Relaxed structures: Pnnm FeAs2(010) on R-3 ZnPdF6(01-12)

5 cells of FeAs2(010) on 3 of ZnPdF6(01-12), with [100] along [01-1-1]; the film is strained by +2.0% and +1.9% in the plane and −0.4% along its normal. The learned potential PET-MAD placed the film on the substrate, for up to three pairs of terminations. DFT then relaxed up to 6 Å on each side of the interface, with the rest of the substrate held and the rest of the film rigid, and the same atoms of each slab alone.

The interface (80 As, 108 F, 40 Fe, 18 Pd and 18 Zn atoms), relaxed in r2SCAN+rVV10:
264
Lattice="0 5.3466 0 -14.5931 0 0 0 0 60.48" pbc="T T F"
F -13.895 2.516 7.742
F -9.03 2.516 7.742
F -4.166 2.516 7.742
F -10.612 0.674 8.884
F -5.747 0.674 8.884
F -0.883 0.674 8.884
F -11.285 3.334 8.896
F -6.421 3.334 8.896
F -1.557 3.334 8.896
Pd -9.742 2.309 9.445
Pd -4.878 2.309 9.445
Pd -0.013 2.309 9.445
Zn -12.092 4.956 9.638
Zn -7.228 4.956 9.638
Zn -2.364 4.956 9.638
F -13.062 1.282 9.971
F -8.198 1.282 9.971
F -3.334 1.282 9.971
F -13.761 3.961 9.982
F -8.896 3.961 9.982
F -4.032 3.961 9.982
F -10.482 2.07 11.258
F -5.618 2.07 11.258
F -0.754 2.07 11.258
F -11.341 4.756 11.43
F -6.476 4.756 11.43
F -1.612 4.756 11.43
F -13.7 0.148 12.544
F -8.836 0.148 12.544
F -3.971 0.148 12.544
F -12.963 2.868 12.57
F -8.098 2.868 12.57
F -3.234 2.868 12.57
Zn -9.741 1.846 13.108
Zn -4.877 1.846 13.108
Zn -0.013 1.846 13.108
Pd -12.157 4.516 13.152
Pd -7.293 4.516 13.152
Pd -2.428 4.516 13.152
F -11.365 0.827 13.7
F -6.501 0.827 13.7
F -1.636 0.827 13.7
F -10.598 3.555 13.716
F -5.733 3.555 13.716
F -0.869 3.555 13.716
F -12.928 4.279 14.889
F -8.064 4.279 14.889
F -3.2 4.279 14.889
F -13.826 1.618 14.981
F -8.961 1.618 14.981
F -4.097 1.618 14.981
F -11.292 2.342 16.154
F -6.428 2.342 16.154
F -1.563 2.342 16.154
F -10.525 5.07 16.17
F -5.66 5.07 16.17
F -0.796 5.07 16.17
Pd -9.729 1.382 16.727
Pd -4.864 1.382 16.727
Pd 0 1.382 16.727
Zn -12.161 4.055 16.727
Zn -7.296 4.055 16.727
Zn -2.432 4.055 16.727
F -13.03 0.421 17.301
F -8.166 0.421 17.301
F -3.301 0.421 17.301
F -13.797 3.04 17.285
F -8.933 3.04 17.285
F -4.069 3.04 17.285
F -10.496 1.145 18.474
F -5.632 1.145 18.474
F -0.767 1.145 18.474
F -11.394 3.83 18.566
F -6.529 3.83 18.566
F -1.665 3.83 18.566
F -13.724 4.555 19.739
F -8.86 4.555 19.739
F -3.995 4.555 19.739
F -12.957 1.936 19.755
F -8.092 1.936 19.755
F -3.228 1.936 19.755
Zn -9.729 0.921 20.312
Zn -4.864 0.921 20.312
Zn 0 0.921 20.312
Pd -12.161 3.594 20.312
Pd -7.296 3.594 20.312
Pd -2.432 3.594 20.312
F -10.598 2.634 20.885
F -5.733 2.634 20.885
F -0.869 2.634 20.885
F -11.365 5.253 20.869
F -6.501 5.253 20.869
F -1.636 5.253 20.869
F -12.928 3.358 22.058
F -8.064 3.358 22.058
F -3.2 3.358 22.058
F -13.826 0.697 22.15
F -8.961 0.697 22.15
F -4.097 0.697 22.15
F -11.292 1.421 23.323
F -6.428 1.421 23.323
F -1.563 1.421 23.323
F -10.525 4.149 23.339
F -5.66 4.149 23.339
F -0.796 4.149 23.339
Pd -14.59 0.482 23.89
Pd -9.725 0.456 23.911
Pd -4.871 0.453 23.886
Zn -12.093 3.117 23.943
Zn -7.298 3.132 23.914
Zn -2.452 3.124 23.89
F -13.737 2.13 24.492
F -8.909 2.086 24.507
F -4.05 2.073 24.513
F -8.168 4.843 24.522
F -3.317 4.846 24.502
F -13.151 4.694 24.721
F -0.74 0.323 25.647
F -1.548 2.904 25.584
F -10.465 0.189 25.731
F -5.602 0.154 25.651
F -6.523 2.805 25.683
F -11.287 2.76 25.758
Zn -0.114 3.948 26.266
F -3.653 3.717 27.01
F -8.621 3.734 27.061
Zn -4.374 0.136 27.158
F -13.581 2.824 27.229
Zn -9.454 0.025 27.366
Pd -11.735 2.394 27.627
Pd -6.986 2.683 27.564
F -2.907 1.061 27.924
F -5.442 1.589 27.913
F -1.121 4.538 27.925
Pd -2.173 2.909 28.092
F -9.907 1.71 28.162
F -10.743 4.703 29.019
F -13.537 5.072 29
F -7.999 5.201 28.97
F -5.245 4.707 29.057
F -0.797 2.279 29.423
F -12.322 2.402 29.542
F -7.214 2.584 29.59
F -3.811 2.64 29.806
As -2.291 5.244 30.373
As -13.915 0.002 30.673
As -10.931 5.277 30.739
As -5.104 5.322 30.722
As -8.02 5.313 30.755
Fe -12.306 1.592 31.302
Fe -6.657 1.647 31.331
Fe -0.91 1.584 31.255
Fe -9.48 1.59 31.396
Fe -3.71 1.646 31.364
As -13.921 3.282 32.056
As -2.227 3.394 32.088
As -10.981 3.275 32.153
As -8.056 3.278 32.194
As -5.146 3.315 32.163
As -0.808 0.687 33.408
As -12.451 0.696 33.455
As -9.521 0.696 33.523
As -6.572 0.707 33.488
As -3.66 0.69 33.465
Fe -13.905 4.332 34.204
Fe -10.98 4.332 34.237
Fe -8.06 4.345 34.239
Fe -5.149 4.334 34.252
Fe -2.219 4.316 34.261
As -0.773 2.616 35.041
As -12.461 2.636 35.061
As -6.587 2.646 35.084
As -3.668 2.624 35.07
As -9.527 2.659 35.09
As -13.899 5.291 36.4
As -10.981 5.291 36.4
As -8.062 5.291 36.4
As -5.143 5.291 36.4
As -2.225 5.291 36.4
Fe -12.44 1.654 37.208
Fe -9.521 1.654 37.208
Fe -6.603 1.654 37.208
Fe -3.684 1.654 37.208
Fe -0.766 1.654 37.208
As -13.899 3.364 38.017
As -10.98 3.364 38.017
As -8.062 3.364 38.017
As -5.143 3.364 38.017
As -2.224 3.364 38.017
As -12.44 0.691 39.363
As -9.521 0.691 39.363
As -6.603 0.691 39.363
As -3.684 0.691 39.363
As -0.765 0.691 39.363
Fe -13.899 4.328 40.171
Fe -10.981 4.328 40.171
Fe -8.062 4.328 40.171
Fe -5.144 4.328 40.171
Fe -2.225 4.328 40.171
As -12.44 2.618 40.98
As -9.521 2.618 40.98
As -6.603 2.618 40.98
As -3.684 2.618 40.98
As -0.766 2.618 40.98
As -13.899 5.291 42.325
As -10.981 5.291 42.325
As -8.062 5.291 42.325
As -5.143 5.291 42.325
As -2.225 5.291 42.325
Fe -12.44 1.654 43.134
Fe -9.521 1.654 43.134
Fe -6.603 1.654 43.134
Fe -3.684 1.654 43.134
Fe -0.766 1.654 43.134
As -13.899 3.364 43.943
As -10.98 3.364 43.943
As -8.062 3.364 43.943
As -5.143 3.364 43.943
As -2.224 3.364 43.943
As -12.44 0.691 45.289
As -9.521 0.691 45.289
As -6.603 0.691 45.289
As -3.684 0.691 45.289
As -0.765 0.691 45.289
Fe -13.899 4.328 46.097
Fe -10.981 4.328 46.097
Fe -8.062 4.328 46.097
Fe -5.144 4.328 46.097
Fe -2.225 4.328 46.097
As -12.44 2.618 46.906
As -9.521 2.618 46.906
As -6.603 2.618 46.906
As -3.684 2.618 46.906
As -0.766 2.618 46.906
As -13.898 5.315 48.228
As -10.979 5.315 48.228
As -8.06 5.315 48.228
As -5.142 5.315 48.228
As -2.223 5.315 48.228
Fe -12.437 1.652 49.038
Fe -9.518 1.652 49.038
Fe -6.6 1.652 49.038
Fe -3.681 1.652 49.038
Fe -0.763 1.652 49.038
As -13.898 3.361 49.807
As -10.979 3.361 49.807
As -8.06 3.361 49.807
As -5.142 3.361 49.807
As -2.223 3.361 49.807
As -12.434 0.664 51.203
As -9.516 0.664 51.203
As -6.597 0.664 51.203
As -3.679 0.664 51.203
As -0.76 0.664 51.203
Fe -13.9 4.262 51.875
Fe -10.982 4.262 51.875
Fe -8.063 4.262 51.875
Fe -5.145 4.262 51.875
Fe -2.226 4.262 51.875
As -12.438 2.655 52.773
As -9.519 2.655 52.773
As -6.601 2.655 52.773
As -3.682 2.655 52.773
As -0.763 2.655 52.773

The strained slab of Pnnm FeAs2(010) alone (80 As and 40 Fe atoms), relaxed in r2SCAN+rVV10:
120
Lattice="0 5.3466 0 -14.5931 0 0 0 0 35.84" pbc="T T F"
As -13.9 0.036 6.711
As -10.982 0.036 6.711
As -8.063 0.036 6.711
As -5.145 0.036 6.711
As -2.226 0.036 6.711
Fe -12.441 1.625 7.691
Fe -9.523 1.625 7.691
Fe -6.604 1.625 7.691
Fe -3.685 1.625 7.691
Fe -0.767 1.625 7.691
As -13.9 3.408 8.319
As -10.982 3.408 8.319
As -8.063 3.408 8.319
As -5.145 3.408 8.319
As -2.226 3.408 8.319
As -12.441 0.702 9.734
As -9.523 0.702 9.734
As -6.604 0.702 9.734
As -3.685 0.702 9.734
As -0.767 0.702 9.734
Fe -13.9 4.348 10.516
Fe -10.982 4.348 10.516
Fe -8.063 4.348 10.516
Fe -5.145 4.348 10.516
Fe -2.226 4.348 10.516
As -12.441 2.649 11.327
As -9.523 2.649 11.327
As -6.604 2.649 11.327
As -3.685 2.649 11.327
As -0.767 2.649 11.327
As -13.9 5.304 12.67
As -10.982 5.304 12.67
As -8.063 5.304 12.67
As -5.145 5.304 12.67
As -2.226 5.304 12.67
Fe -12.441 1.667 13.478
Fe -9.523 1.667 13.478
Fe -6.604 1.667 13.478
Fe -3.685 1.667 13.478
Fe -0.767 1.667 13.478
As -13.9 3.378 14.287
As -10.981 3.378 14.287
As -8.063 3.378 14.287
As -5.144 3.378 14.287
As -2.226 3.378 14.287
As -12.441 0.705 15.633
As -9.522 0.705 15.633
As -6.604 0.705 15.633
As -3.685 0.705 15.633
As -0.766 0.705 15.633
Fe -13.9 4.341 16.441
Fe -10.982 4.341 16.441
Fe -8.063 4.341 16.441
Fe -5.145 4.341 16.441
Fe -2.226 4.341 16.441
As -12.441 2.631 17.25
As -9.523 2.631 17.25
As -6.604 2.631 17.25
As -3.685 2.631 17.25
As -0.767 2.631 17.25
As -13.9 5.304 18.596
As -10.982 5.304 18.596
As -8.063 5.304 18.596
As -5.145 5.304 18.596
As -2.226 5.304 18.596
Fe -12.441 1.667 19.404
Fe -9.523 1.667 19.404
Fe -6.604 1.667 19.404
Fe -3.685 1.667 19.404
Fe -0.767 1.667 19.404
As -13.9 3.378 20.213
As -10.981 3.378 20.213
As -8.063 3.378 20.213
As -5.144 3.378 20.213
As -2.226 3.378 20.213
As -12.441 0.705 21.559
As -9.522 0.705 21.559
As -6.604 0.705 21.559
As -3.685 0.705 21.559
As -0.766 0.705 21.559
Fe -13.9 4.341 22.367
Fe -10.982 4.341 22.367
Fe -8.063 4.341 22.367
Fe -5.145 4.341 22.367
Fe -2.226 4.341 22.367
As -12.441 2.631 23.176
As -9.523 2.631 23.176
As -6.604 2.631 23.176
As -3.685 2.631 23.176
As -0.767 2.631 23.176
As -13.899 5.328 24.498
As -10.98 5.328 24.498
As -8.062 5.328 24.498
As -5.143 5.328 24.498
As -2.224 5.328 24.498
Fe -12.438 1.666 25.308
Fe -9.52 1.666 25.308
Fe -6.601 1.666 25.308
Fe -3.683 1.666 25.308
Fe -0.764 1.666 25.308
As -13.899 3.375 26.077
As -10.98 3.375 26.077
As -8.061 3.375 26.077
As -5.143 3.375 26.077
As -2.224 3.375 26.077
As -12.436 0.678 27.474
As -9.517 0.678 27.474
As -6.598 0.678 27.474
As -3.68 0.678 27.474
As -0.761 0.678 27.474
Fe -13.902 4.275 28.146
Fe -10.983 4.275 28.146
Fe -8.064 4.275 28.146
Fe -5.146 4.275 28.146
Fe -2.227 4.275 28.146
As -12.439 2.668 29.043
As -9.52 2.668 29.043
As -6.602 2.668 29.043
As -3.683 2.668 29.043
As -0.765 2.668 29.043
